Relaxed structures from a DFT study of an adlayer of N(CH3)2 on Al/Ir-terminated IrAl(110)

They can include metastable forms and reference structures, such as a clean host or a free molecule. Learned potentials proposed many of the starting structures, and made any amorphous part.

A slab (Al32C8H24Ir32N4), relaxed in rev-vdW-DF2 with the first 32 atoms held:
100
Lattice="10.4141 0 0 -3.4714 9.8185 0 0 0 25" pbc="T T F"
Ir 0.868 1.227 6
Al 3.471 1.227 6
Ir 6.075 1.227 6
Al 8.678 1.227 6
Al 0 3.682 6
Ir 2.603 3.682 6
Al 5.207 3.682 6
Ir 7.81 3.682 6
Ir -0.868 6.136 6
Al 1.736 6.136 6
Ir 4.339 6.136 6
Al 6.943 6.136 6
Al -1.736 8.591 6
Ir 0.868 8.591 6
Al 3.471 8.591 6
Ir 6.075 8.591 6
Al 0 0 8.126
Ir 2.603 0 8.126
Al 5.207 0 8.126
Ir 7.81 0 8.126
Ir -0.868 2.455 8.126
Al 1.736 2.455 8.126
Ir 4.339 2.455 8.126
Al 6.943 2.455 8.126
Al -1.736 4.909 8.126
Ir 0.868 4.909 8.126
Al 3.471 4.909 8.126
Ir 6.075 4.909 8.126
Ir -2.603 7.364 8.126
Al 0 7.364 8.126
Ir 2.603 7.364 8.126
Al 5.207 7.364 8.126
Ir 0.871 1.218 10.222
Ir 6.063 1.253 10.205
Ir 2.591 3.707 10.205
Ir 7.814 3.673 10.222
Ir 4.342 6.127 10.222
Ir -0.88 6.162 10.205
Ir 0.871 8.582 10.222
Ir 6.063 8.617 10.205
Al 3.447 1.208 10.257
Al 8.677 1.233 10.267
Al -0.025 3.662 10.257
Al 5.206 3.687 10.267
Al 1.734 6.142 10.267
Al 6.918 6.117 10.257
Al -1.737 8.596 10.267
Al 3.447 8.571 10.257
Ir 7.722 0.008 12.24
Ir 4.251 2.462 12.24
Ir 0.78 4.917 12.24
Ir 7.722 7.372 12.24
Ir 2.452 0.007 12.342
Al 5.158 0.035 12.35
Al 1.686 2.49 12.35
Ir 9.395 2.462 12.341
Ir 5.924 4.916 12.341
Al 8.629 4.944 12.35
Ir 2.453 7.371 12.342
Al 5.158 7.399 12.349
Al 10.369 0.074 12.671
Al 6.898 2.529 12.671
Al 3.427 4.983 12.671
Al -0.044 7.438 12.672
N 9.924 1.254 14.219
N 6.453 3.708 14.219
N 2.984 6.163 14.219
N -0.489 8.618 14.219
H 8.031 0.282 14.423
H 4.561 2.735 14.423
H 1.091 5.192 14.425
H -2.382 7.645 14.424
H 1.447 2.032 14.657
H 8.39 4.487 14.657
H 4.923 6.935 14.655
H 1.447 9.398 14.657
C 8.769 0.85 15.036
C 5.299 3.303 15.037
C 1.83 5.76 15.038
C -1.644 8.213 15.037
C 0.455 1.911 15.127
C 7.399 4.366 15.127
C 3.932 6.819 15.126
C 0.456 9.275 15.128
H 3.562 0.452 15.437
H 0.091 2.907 15.436
H 7.033 5.362 15.437
H 3.57 7.817 15.433
H 8.246 1.717 15.478
H 4.776 4.169 15.479
H 1.308 6.627 15.48
H -2.166 9.08 15.479
H 9.102 0.183 15.858
H 5.633 2.635 15.857
H 2.163 5.092 15.858
H -1.31 7.546 15.858
H 0.605 1.299 16.039
H 7.549 3.754 16.039
H 4.079 6.208 16.039
H 0.607 8.662 16.039

A slab (Al32C8H24Ir32N4), relaxed in rev-vdW-DF2 with the first 32 atoms held:
100
Lattice="10.4141 0 0 -3.4714 9.8185 0 0 0 25" pbc="T T F"
Ir 0.868 1.227 6
Al 3.471 1.227 6
Ir 6.075 1.227 6
Al 8.678 1.227 6
Al 0 3.682 6
Ir 2.603 3.682 6
Al 5.207 3.682 6
Ir 7.81 3.682 6
Ir -0.868 6.136 6
Al 1.736 6.136 6
Ir 4.339 6.136 6
Al 6.943 6.136 6
Al -1.736 8.591 6
Ir 0.868 8.591 6
Al 3.471 8.591 6
Ir 6.075 8.591 6
Al 0 0 8.126
Ir 2.603 0 8.126
Al 5.207 0 8.126
Ir 7.81 0 8.126
Ir -0.868 2.455 8.126
Al 1.736 2.455 8.126
Ir 4.339 2.455 8.126
Al 6.943 2.455 8.126
Al -1.736 4.909 8.126
Ir 0.868 4.909 8.126
Al 3.471 4.909 8.126
Ir 6.075 4.909 8.126
Ir -2.603 7.364 8.126
Al 0 7.364 8.126
Ir 2.603 7.364 8.126
Al 5.207 7.364 8.126
Ir 0.887 1.239 10.212
Ir 6.094 1.239 10.212
Ir 2.566 3.69 10.219
Ir 7.773 3.69 10.219
Ir -0.849 6.148 10.212
Ir 4.358 6.148 10.212
Ir 0.83 8.599 10.219
Ir 6.037 8.6 10.219
Al 3.443 1.215 10.27
Al 8.65 1.215 10.27
Al -0.01 3.689 10.255
Al 5.197 3.689 10.255
Al 1.707 6.124 10.269
Al 6.914 6.124 10.269
Al -1.746 8.598 10.255
Al 3.461 8.598 10.255
Ir 4.263 2.472 12.228
Ir 9.47 2.472 12.228
Ir 2.527 7.382 12.228
Ir 7.734 7.382 12.228
Al 5.131 0.07 12.318
Al 10.338 0.07 12.318
Al 3.396 4.979 12.318
Al 8.603 4.979 12.318
Ir 0.711 4.905 12.374
Ir 5.918 4.905 12.374
Ir -1.025 9.815 12.374
Ir 4.182 9.815 12.374
Al 1.741 2.45 12.69
Al 6.948 2.45 12.69
Al 0.006 7.359 12.688
Al 5.213 7.359 12.688
N 1.295 3.695 14.182
N 6.502 3.695 14.182
N -0.441 8.601 14.181
N 4.766 8.602 14.181
H -0.602 2.736 14.423
H 4.606 2.735 14.423
H -2.338 7.641 14.42
H 2.869 7.642 14.421
H 3.151 4.681 14.58
H 8.357 4.681 14.58
H 1.414 9.586 14.582
H 6.622 9.586 14.581
C 0.196 3.218 15.034
C 5.403 3.217 15.034
C -1.54 8.121 15.032
C 3.667 8.122 15.032
C 2.233 4.353 15.092
C 7.44 4.353 15.093
C 0.497 9.257 15.093
C 5.704 9.257 15.093
H 3.506 0.334 15.549
H 8.714 0.335 15.549
H 1.77 5.25 15.545
H 6.977 5.25 15.545
H -0.256 4.049 15.603
H 4.951 4.049 15.603
H -1.991 8.951 15.604
H 3.216 8.953 15.604
H -1.16 7.365 15.749
H 0.576 2.464 15.754
H 5.783 2.464 15.754
H 4.047 7.367 15.751
H 2.537 3.662 15.904
H 7.744 3.662 15.904
H 0.801 8.563 15.902
H 6.009 8.564 15.903

A slab (Al32C8H24Ir32N4), relaxed in rev-vdW-DF2 with the first 32 atoms held:
100
Lattice="10.4141 0 0 -3.4714 9.8185 0 0 0 25" pbc="T T F"
Ir 0.868 1.227 6
Al 3.471 1.227 6
Ir 6.075 1.227 6
Al 8.678 1.227 6
Al 0 3.682 6
Ir 2.603 3.682 6
Al 5.207 3.682 6
Ir 7.81 3.682 6
Ir -0.868 6.136 6
Al 1.736 6.136 6
Ir 4.339 6.136 6
Al 6.943 6.136 6
Al -1.736 8.591 6
Ir 0.868 8.591 6
Al 3.471 8.591 6
Ir 6.075 8.591 6
Al 0 0 8.126
Ir 2.603 0 8.126
Al 5.207 0 8.126
Ir 7.81 0 8.126
Ir -0.868 2.455 8.126
Al 1.736 2.455 8.126
Ir 4.339 2.455 8.126
Al 6.943 2.455 8.126
Al -1.736 4.909 8.126
Ir 0.868 4.909 8.126
Al 3.471 4.909 8.126
Ir 6.075 4.909 8.126
Ir -2.603 7.364 8.126
Al 0 7.364 8.126
Ir 2.603 7.364 8.126
Al 5.207 7.364 8.126
Ir 6.087 1.239 10.226
Ir 0.852 1.26 10.207
Ir 2.596 3.666 10.226
Ir 7.774 3.686 10.207
Ir -0.856 6.148 10.227
Ir 4.324 6.169 10.207
Al -1.741 8.604 10.25
Ir 0.832 8.595 10.207
Ir 6.068 8.575 10.226
Al 8.642 1.2 10.272
Al 3.484 1.27 10.273
Al -0.015 3.683 10.25
Al 5.202 3.695 10.251
Al 1.7 6.11 10.273
Al 6.956 6.179 10.273
Al 3.457 8.591 10.25
Ir 9.42 2.461 12.25
Al 5.094 0.044 12.325
Ir 2.555 0.116 12.25
Al 10.333 0.09 12.324
Ir 4.321 2.65 12.35
Al 3.391 5.001 12.325
Ir 6.026 5.026 12.251
Al 8.565 4.954 12.324
Ir 2.477 7.37 12.251
Ir -2.621 7.559 12.349
Ir 0.676 4.861 12.35
Ir 4.148 9.769 12.35
Al 6.903 2.365 12.681
Al 1.807 2.522 12.679
Al -0.04 7.276 12.681
Al 5.279 7.43 12.68
N 5.643 2.541 14.195
N 1.219 3.648 14.195
N -1.301 7.451 14.195
N 4.692 8.559 14.193
H -0.645 2.59 14.347
H 6.021 4.651 14.349
H 2.831 7.493 14.347
H -0.936 9.564 14.351
H 5.324 0.488 14.645
H 3.047 4.635 14.647
H -1.605 5.396 14.648
H 6.515 9.554 14.646
C 0.111 3.105 14.993
C 5.784 3.766 14.994
C 3.584 8.016 14.991
C -1.165 8.676 14.995
C 5.309 1.472 15.138
C 2.113 4.319 15.139
C -1.629 6.382 15.138
C 5.586 9.23 15.138
H 8.574 0.306 15.574
H 4.301 1.622 15.567
H -0.416 3.89 15.563
H 4.867 4.002 15.561
H 1.635 5.219 15.569
H 7.775 6.524 15.565
H 3.052 8.802 15.556
H -2.084 8.905 15.563
H 0.494 2.348 15.709
H 6.622 3.656 15.713
H 3.968 7.265 15.712
H -0.325 8.571 15.712
H 6.047 1.441 15.966
H 2.388 3.634 15.967
H -0.894 6.358 15.969
H 5.868 8.542 15.961

A slab (Al32C10H30Ir32N5), relaxed in rev-vdW-DF2 with the first 32 atoms held:
109
Lattice="10.4141 0 0 -3.4714 9.8185 0 0 0 25" pbc="T T F"
Ir 0.868 1.227 6
Al 3.471 1.227 6
Ir 6.075 1.227 6
Al 8.678 1.227 6
Al 0 3.682 6
Ir 2.603 3.682 6
Al 5.207 3.682 6
Ir 7.81 3.682 6
Ir -0.868 6.136 6
Al 1.736 6.136 6
Ir 4.339 6.136 6
Al 6.943 6.136 6
Al -1.736 8.591 6
Ir 0.868 8.591 6
Al 3.471 8.591 6
Ir 6.075 8.591 6
Al 0 0 8.126
Ir 2.603 0 8.126
Al 5.207 0 8.126
Ir 7.81 0 8.126
Ir -0.868 2.455 8.126
Al 1.736 2.455 8.126
Ir 4.339 2.455 8.126
Al 6.943 2.455 8.126
Al -1.736 4.909 8.126
Ir 0.868 4.909 8.126
Al 3.471 4.909 8.126
Ir 6.075 4.909 8.126
Ir -2.603 7.364 8.126
Al 0 7.364 8.126
Ir 2.603 7.364 8.126
Al 5.207 7.364 8.126
Ir 0.877 1.213 10.21
Al 3.471 1.25 10.217
Ir 6.105 1.227 10.208
Ir 2.589 3.69 10.204
Ir 7.786 3.679 10.232
Ir -0.876 6.144 10.225
Ir 4.387 6.099 10.21
Ir 0.872 8.564 10.184
Al 3.5 8.606 10.237
Ir 6.072 8.592 10.212
Al 8.702 1.236 10.278
Al 0.038 3.69 10.291
Al 5.223 3.673 10.288
Al 1.731 6.121 10.259
Al 6.955 6.124 10.318
Al -1.745 8.593 10.259
Ir 2.693 0.026 12.206
Ir 4.352 2.399 12.244
Ir 2.686 7.363 12.205
Ir -0.734 2.446 12.277
Al -1.702 4.867 12.335
Al 5.259 7.348 12.332
Ir -2.469 7.372 12.325
Al 1.779 9.76 12.305
Ir 4.486 9.798 12.313
Al 3.512 4.83 12.372
Ir 1.002 4.923 12.371
Ir 6.113 4.815 12.514
Al 6.929 2.356 12.645
Al 0.048 7.344 12.628
Al -3.396 9.797 12.66
Al 1.811 2.527 13.141
N 7.359 1.117 14.167
N 0.411 6.194 14.193
N -2.957 8.604 14.189
H 9.203 2.136 14.403
H -1.001 9.445 14.388
H 2.331 7.051 14.46
H 5.459 0.214 14.578
N 5.908 4.979 14.558
H -1.613 5.681 14.561
H 4.168 2.104 14.718
H 4.247 6.258 14.698
H 5.478 8.003 14.655
C 8.525 1.468 14.986
N 2.108 2.407 14.993
H 7.672 3.946 15.042
C -1.776 8.938 15.002
C 6.431 0.416 15.061
H 3.875 4.564 15.087
C -0.628 5.626 15.057
C 1.543 6.547 15.058
C 6.485 8.012 15.109
C 4.657 5.351 15.171
H 9.104 0.583 15.289
H -0.408 4.584 15.326
H 6.757 6.975 15.365
H 3.381 9.267 15.389
C 3.404 2.056 15.522
C 6.687 4.167 15.464
H 1.98 5.657 15.542
H -1.328 8.041 15.458
H 0.163 2.802 15.685
H 6.193 3.202 15.703
H 1.209 7.253 15.846
H -2.063 9.636 15.808
H 8.213 2.007 15.902
H 3.434 1.028 15.953
H 6.219 1.031 15.957
H -0.714 6.206 15.996
H 6.419 8.61 16.039
C 1.163 2.577 16.068
H 3.716 2.746 16.336
H 4.792 5.561 16.252
H 6.832 4.698 16.431
H 1.079 1.673 16.713
H 1.46 3.408 16.747

A slab (Al32C10H30Ir32N5), relaxed in rev-vdW-DF2 with the first 32 atoms held:
109
Lattice="10.4141 0 0 -3.4714 9.8185 0 0 0 25" pbc="T T F"
Ir 0.868 1.227 6
Al 3.471 1.227 6
Ir 6.075 1.227 6
Al 8.678 1.227 6
Al 0 3.682 6
Ir 2.603 3.682 6
Al 5.207 3.682 6
Ir 7.81 3.682 6
Ir -0.868 6.136 6
Al 1.736 6.136 6
Ir 4.339 6.136 6
Al 6.943 6.136 6
Al -1.736 8.591 6
Ir 0.868 8.591 6
Al 3.471 8.591 6
Ir 6.075 8.591 6
Al 0 0 8.126
Ir 2.603 0 8.126
Al 5.207 0 8.126
Ir 7.81 0 8.126
Ir -0.868 2.455 8.126
Al 1.736 2.455 8.126
Ir 4.339 2.455 8.126
Al 6.943 2.455 8.126
Al -1.736 4.909 8.126
Ir 0.868 4.909 8.126
Al 3.471 4.909 8.126
Ir 6.075 4.909 8.126
Ir -2.603 7.364 8.126
Al 0 7.364 8.126
Ir 2.603 7.364 8.126
Al 5.207 7.364 8.126
Ir 0.909 1.206 10.212
Al 3.469 1.198 10.234
Ir 6.111 1.21 10.215
Al 8.679 1.213 10.226
Al 0.022 3.682 10.206
Ir 2.621 3.675 10.21
Ir 7.781 3.683 10.199
Ir -0.861 6.146 10.213
Ir 4.323 6.147 10.239
Ir 0.862 8.574 10.214
Ir 6.089 8.574 10.216
Al 5.211 3.711 10.252
Al 1.742 6.145 10.271
Al 6.948 6.136 10.287
Al -1.704 8.566 10.333
Al 3.474 8.578 10.336
Ir -0.782 2.422 12.172
Ir 4.389 2.413 12.175
Ir 0.888 4.861 12.227
Al -1.703 4.842 12.284
Ir 6.153 4.858 12.339
Al 1.798 9.702 12.32
Ir 7.969 0.059 12.365
Ir 2.612 7.201 12.391
Al 5.213 7.419 12.378
Ir 7.775 7.364 12.391
Al -3.398 9.769 12.354
Ir -0.726 9.763 12.355
Al 6.93 2.468 12.523
Al 1.765 2.433 12.552
Al 3.612 4.86 12.685
Al -0.025 7.305 13.094
N 7.395 1.439 14.116
N 2.066 1.381 14.181
H 4.055 2.026 14.325
H 9.251 2.485 14.297
H 1.087 4.892 14.302
N 4.906 5.111 14.269
N -1.579 6.979 14.316
N 1.418 7.017 14.404
H -1.353 4.858 14.5
H 4.382 7.177 14.518
H 5.572 0.51 14.564
H 0.126 0.657 14.689
H 5.452 3.128 14.742
H -1.472 8.99 14.825
C 8.444 2.048 14.932
C 3.212 1.764 14.991
C -1.775 5.723 15.041
C 1.508 5.672 14.995
C 4.905 6.362 15.048
C 6.492 0.825 15.067
C 0.975 1.192 15.136
C 5.312 4.086 15.238
H 2.541 5.373 15.239
H 7.578 5.521 15.23
H 1.18 8.947 15.204
H 5.926 6.694 15.301
C -1.84 8.061 15.266
H 0.618 2.176 15.493
H 8.015 2.866 15.545
C 1.537 7.96 15.511
H 7.497 8.168 15.489
H 3.494 9.767 15.535
H 8.896 1.309 15.614
H 2.968 2.642 15.621
H 3.536 0.944 15.662
H 6.263 4.355 15.728
H 6.207 1.532 15.873
H 0.908 5.616 15.924
H 2.566 8.039 15.899
H 1.302 0.625 16.025
H 4.558 3.988 16.045
H -1.247 5.764 16.013
H 4.357 6.208 15.999
H -1.311 7.877 16.222
H 0.894 7.63 16.35

A slab (Al32C10H30Ir32N5), relaxed in rev-vdW-DF2 with the first 32 atoms held:
109
Lattice="10.4141 0 0 -3.4714 9.8185 0 0 0 25" pbc="T T F"
Ir 0.868 1.227 6
Al 3.471 1.227 6
Ir 6.075 1.227 6
Al 8.678 1.227 6
Al 0 3.682 6
Ir 2.603 3.682 6
Al 5.207 3.682 6
Ir 7.81 3.682 6
Ir -0.868 6.136 6
Al 1.736 6.136 6
Ir 4.339 6.136 6
Al 6.943 6.136 6
Al -1.736 8.591 6
Ir 0.868 8.591 6
Al 3.471 8.591 6
Ir 6.075 8.591 6
Al 0 0 8.126
Ir 2.603 0 8.126
Al 5.207 0 8.126
Ir 7.81 0 8.126
Ir -0.868 2.455 8.126
Al 1.736 2.455 8.126
Ir 4.339 2.455 8.126
Al 6.943 2.455 8.126
Al -1.736 4.909 8.126
Ir 0.868 4.909 8.126
Al 3.471 4.909 8.126
Ir 6.075 4.909 8.126
Ir -2.603 7.364 8.126
Al 0 7.364 8.126
Ir 2.603 7.364 8.126
Al 5.207 7.364 8.126
Ir 0.878 1.207 10.236
Ir 6.078 1.222 10.25
Al -0.033 3.694 10.228
Ir 2.616 3.685 10.225
Ir 7.783 3.676 10.181
Ir 4.296 6.146 10.207
Al 6.952 6.137 10.207
Ir -0.879 6.153 10.168
Ir 0.842 8.62 10.224
Ir 6.066 8.623 10.2
Al 3.472 1.248 10.31
Al 8.666 1.235 10.27
Al 5.21 3.675 10.292
Al 1.72 6.146 10.25
Al -1.746 8.601 10.293
Al 3.452 8.597 10.316
Ir 9.435 2.599 12.238
Ir 0.694 4.961 12.229
Ir 6.109 5.015 12.214
Ir 7.746 7.322 12.24
Ir 7.786 0.11 12.341
Al 1.676 2.541 12.346
Al 5.156 7.42 12.296
Ir 4.269 2.559 12.37
Ir 2.411 7.334 12.35
Al -0.14 7.384 12.416
Al 1.727 9.787 12.363
Ir 2.577 0.049 12.467
Al 10.405 0.007 12.546
Al 3.51 4.943 12.562
Al 6.861 2.546 12.692
Al 8.605 4.982 13.218
N 2.958 6.04 14.1
N 9.339 0.119 14.172
N 5.615 2.354 14.237
H 1.062 5.024 14.225
H 9.172 2.256 14.292
N 2.404 0.141 14.486
H 5.934 0.261 14.553
H 5.607 4.441 14.579
H 4.852 6.797 14.604
H 6.367 7.953 14.68
H 1.32 1.925 14.759
C 9.136 1.347 14.94
C 1.811 5.56 14.869
H -1.35 7.917 14.899
C 5.566 1.155 15.088
H 3.038 2.095 15.079
C 5.447 3.505 15.138
N 8.622 4.992 15.097
C 3.872 6.633 15.067
C 2.198 1.384 15.183
H 6.931 6.22 15.247
C 6.082 8.893 15.172
C -0.829 8.798 15.313
H -0.116 3.749 15.419
H 1.268 6.384 15.364
H 3.48 7.595 15.44
H 0.254 8.536 15.357
H 4.56 0.953 15.475
H 8.16 1.35 15.452
H 4.439 3.528 15.592
H 2.142 4.828 15.634
H -0.493 1.459 15.708
H 5.2 8.75 15.817
H 6.93 9.182 15.82
C 7.699 5.773 15.889
H 4.026 5.954 15.929
H 6.234 1.292 15.96
H 6.191 3.448 15.953
C -0.863 4.325 15.979
H 2.007 1.216 16.26
H -1.174 8.962 16.35
H -2.205 6.591 16.444
H -0.323 5.048 16.63
H 9.03 3.625 16.67
H 7.189 5.154 16.658

A slab (Al32C10H30Ir32N5), relaxed in rev-vdW-DF2 with the first 32 atoms held:
109
Lattice="10.4141 0 0 -3.4714 9.8185 0 0 0 25" pbc="T T F"
Ir 0.868 1.227 6
Al 3.471 1.227 6
Ir 6.075 1.227 6
Al 8.678 1.227 6
Al 0 3.682 6
Ir 2.603 3.682 6
Al 5.207 3.682 6
Ir 7.81 3.682 6
Ir -0.868 6.136 6
Al 1.736 6.136 6
Ir 4.339 6.136 6
Al 6.943 6.136 6
Al -1.736 8.591 6
Ir 0.868 8.591 6
Al 3.471 8.591 6
Ir 6.075 8.591 6
Al 0 0 8.126
Ir 2.603 0 8.126
Al 5.207 0 8.126
Ir 7.81 0 8.126
Ir -0.868 2.455 8.126
Al 1.736 2.455 8.126
Ir 4.339 2.455 8.126
Al 6.943 2.455 8.126
Al -1.736 4.909 8.126
Ir 0.868 4.909 8.126
Al 3.471 4.909 8.126
Ir 6.075 4.909 8.126
Ir -2.603 7.364 8.126
Al 0 7.364 8.126
Ir 2.603 7.364 8.126
Al 5.207 7.364 8.126
Ir 6.077 1.229 10.227
Ir 0.839 1.26 10.215
Ir 2.612 3.67 10.23
Ir 7.808 3.687 10.217
Ir -0.906 6.14 10.203
Al 1.748 6.134 10.23
Ir 4.31 6.163 10.228
Al -1.768 8.583 10.235
Ir 0.865 8.607 10.178
Al 3.477 8.598 10.248
Ir 6.073 8.58 10.207
Al 3.47 1.248 10.27
Al 8.667 1.237 10.292
Al -0.002 3.688 10.259
Al 5.161 3.676 10.28
Al 6.919 6.13 10.272
Ir 2.498 0.02 12.209
Ir 0.87 4.995 12.209
Ir 7.683 0.001 12.306
Al 10.33 0.003 12.309
Ir 9.484 2.587 12.335
Ir 5.916 4.926 12.261
Al -0.079 7.442 12.288
Ir 7.66 7.384 12.326
Ir 2.45 7.472 12.274
Ir 4.21 2.482 12.374
Al 6.931 2.504 12.36
Al 5.122 0.092 12.586
Al 1.689 2.52 12.641
Al -1.751 4.983 12.55
Al 5.14 7.361 12.574
Al 3.352 4.848 13.158
N 0.388 2.47 14.134
N -2.102 6.157 14.12
H 2.748 7.15 14.058
N 4.559 8.4 14.132
N 4.852 1.1 14.252
H 6.418 5.212 14.333
H 2.874 0.355 14.426
H 0.416 4.575 14.408
H 0.53 0.402 14.547
H -0.197 7.045 14.536
H 6.907 1.529 14.627
C 3.238 8.045 14.627
H 2.545 8.879 14.764
C 0.269 1.345 15.049
C 0.146 3.653 14.962
C 7.223 5.655 14.963
C -1.152 6.796 15.033
H 6.459 8.695 14.995
C 3.677 0.779 15.07
H 5.075 3.875 15.074
N 3.307 4.974 15.056
C 5.951 1.437 15.171
H -0.919 3.715 15.254
C 5.408 8.64 15.298
H -1.568 7.734 15.446
H 9.662 1.286 15.454
H 3.273 1.67 15.582
H 7.592 4.862 15.645
H 1.545 6.043 15.561
H 6.769 6.453 15.57
H 3.332 7.526 15.592
H 5.768 2.354 15.742
H 3.935 0.019 15.838
C 4.377 4.335 15.78
H 5.118 9.554 15.842
H 6.081 0.627 15.915
H 0.973 1.461 15.897
H 0.756 3.594 15.877
H -0.909 6.121 15.877
C 2.385 5.511 16.026
H 5.303 7.793 16.001
H 4.942 5.054 16.418
H 4.001 3.545 16.469
H 1.969 4.721 16.683
H 2.89 6.21 16.732

A slab (Al32C12H36Ir32N6), relaxed in rev-vdW-DF2 with the first 32 atoms held:
118
Lattice="10.4141 0 0 -3.4714 9.8185 0 0 0 25" pbc="T T F"
Ir 0.868 1.227 6
Al 3.471 1.227 6
Ir 6.075 1.227 6
Al 8.678 1.227 6
Al 0 3.682 6
Ir 2.603 3.682 6
Al 5.207 3.682 6
Ir 7.81 3.682 6
Ir -0.868 6.136 6
Al 1.736 6.136 6
Ir 4.339 6.136 6
Al 6.943 6.136 6
Al -1.736 8.591 6
Ir 0.868 8.591 6
Al 3.471 8.591 6
Ir 6.075 8.591 6
Al 0 0 8.126
Ir 2.603 0 8.126
Al 5.207 0 8.126
Ir 7.81 0 8.126
Ir -0.868 2.455 8.126
Al 1.736 2.455 8.126
Ir 4.339 2.455 8.126
Al 6.943 2.455 8.126
Al -1.736 4.909 8.126
Ir 0.868 4.909 8.126
Al 3.471 4.909 8.126
Ir 6.075 4.909 8.126
Ir -2.603 7.364 8.126
Al 0 7.364 8.126
Ir 2.603 7.364 8.126
Al 5.207 7.364 8.126
Ir 6.09 1.224 10.21
Ir 0.858 1.252 10.211
Ir 2.614 3.657 10.212
Ir 7.796 3.684 10.21
Ir 4.354 6.134 10.21
Ir -0.878 6.161 10.211
Ir 0.878 8.566 10.212
Ir 6.06 8.593 10.21
Al 3.471 1.241 10.261
Al 8.678 1.231 10.309
Al 0.001 3.668 10.261
Al 5.208 3.678 10.308
Al 6.942 6.14 10.309
Al 1.735 6.15 10.261
Al -1.735 8.578 10.261
Al 3.472 8.587 10.308
Ir 2.604 0 12.212
Ir 0.869 4.909 12.212
Al -0.004 0.026 12.292
Al -1.738 4.936 12.292
Al 3.477 4.884 12.292
Al 1.74 9.793 12.292
Ir 4.412 2.368 12.361
Al 6.944 2.454 12.399
Ir 9.475 2.542 12.36
Ir 2.677 7.278 12.361
Al 5.208 7.363 12.4
Ir 7.739 7.451 12.36
Ir 7.811 0 12.486
Ir 6.076 4.908 12.487
Al 1.737 2.454 12.919
Al 0.002 7.364 12.918
N 0.253 2.271 14.219
N 3.221 2.638 14.22
N -1.482 7.182 14.218
N 1.486 7.546 14.22
N 7.81 0 14.543
H 0.078 0.155 14.458
H 3.396 4.754 14.459
N 6.08 4.91 14.545
H -1.656 5.066 14.46
H 1.661 9.662 14.461
H 3.223 0.593 14.654
H 0.25 4.316 14.653
H 1.486 5.501 14.652
H -1.485 9.227 14.651
H 6.405 1.517 14.803
H 7.488 3.396 14.807
H 4.671 6.422 14.803
H 5.749 8.308 14.806
C 0.1 1.083 15.042
C 3.377 3.826 15.042
C -1.633 5.995 15.043
C 1.637 8.733 15.044
C 3.413 1.539 15.164
C 0.062 3.369 15.163
C 1.677 6.446 15.162
C -1.675 8.281 15.161
C 7.19 0.996 15.363
C 6.701 3.914 15.366
C 5.459 5.906 15.364
C 4.958 8.822 15.364
H 9.588 1.141 15.617
H 4.442 1.529 15.559
H -0.966 3.378 15.562
H 4.304 3.768 15.614
H 7.858 6.053 15.621
H 2.707 6.435 15.557
H -2.704 8.291 15.556
H 2.561 8.674 15.621
H 7.904 1.755 15.739
H 5.987 3.154 15.74
H 6.172 6.668 15.736
H 4.244 8.058 15.731
H 0.933 0.998 15.76
H 2.546 3.91 15.764
H -0.798 5.91 15.759
H 0.802 8.818 15.76
H 2.736 1.648 16.034
H 0.743 3.26 16.03
H 1.001 6.556 16.032
H -0.997 8.172 16.03
H 6.726 0.558 16.272
H 7.161 4.354 16.276
H 4.999 5.468 16.275
H 5.413 9.26 16.277
